Relaxed surfaces of MoNb2C3 (P-3m1)

Miller indices refer to the conventional cell with roughly a = 3.1 Å, c = 7.7 Å. A slab's termination, or an adsorbate's site, needn't be the most stable one. Unless it was free, the lattice is the bulk crystal's, which may come from another functional.

A (10-12) slab (15 C, 5 Mo and 10 Nb atoms), relaxed in r2SCAN with the first 6 atoms held:
30
Lattice="3.1418 0 0 0 9.4109 0 0 0 23.7015" pbc="T T F"
C 0 6.23 11.83
Nb 1.571 7.81 11.838
Nb 1.571 1.572 11.864
C 0 3.152 11.872
Mo 1.571 4.691 11.851
C 0 9.397 11.851
C 0 6.302 7.334
C 0 9.35 7.324
C 0 3.132 7.384
Nb 1.571 1.501 7.511
Nb 1.571 4.759 7.538
Mo 1.571 7.808 7.619
C 1.571 1.558 9.623
Nb 0 3.12 9.645
C 1.571 4.708 9.623
C 1.571 7.791 9.613
Nb 0 9.408 9.638
Mo 0 6.237 9.659
Mo 0 3.145 14.043
C 1.571 1.591 14.089
C 1.571 4.674 14.078
Nb 0 6.262 14.057
C 1.571 7.824 14.079
Nb 0 9.385 14.063
Mo 1.571 1.574 16.082
Nb 1.571 4.623 16.163
Nb 1.571 7.881 16.19
C 0 6.25 16.317
C 0 0.032 16.378
C 0 3.08 16.368
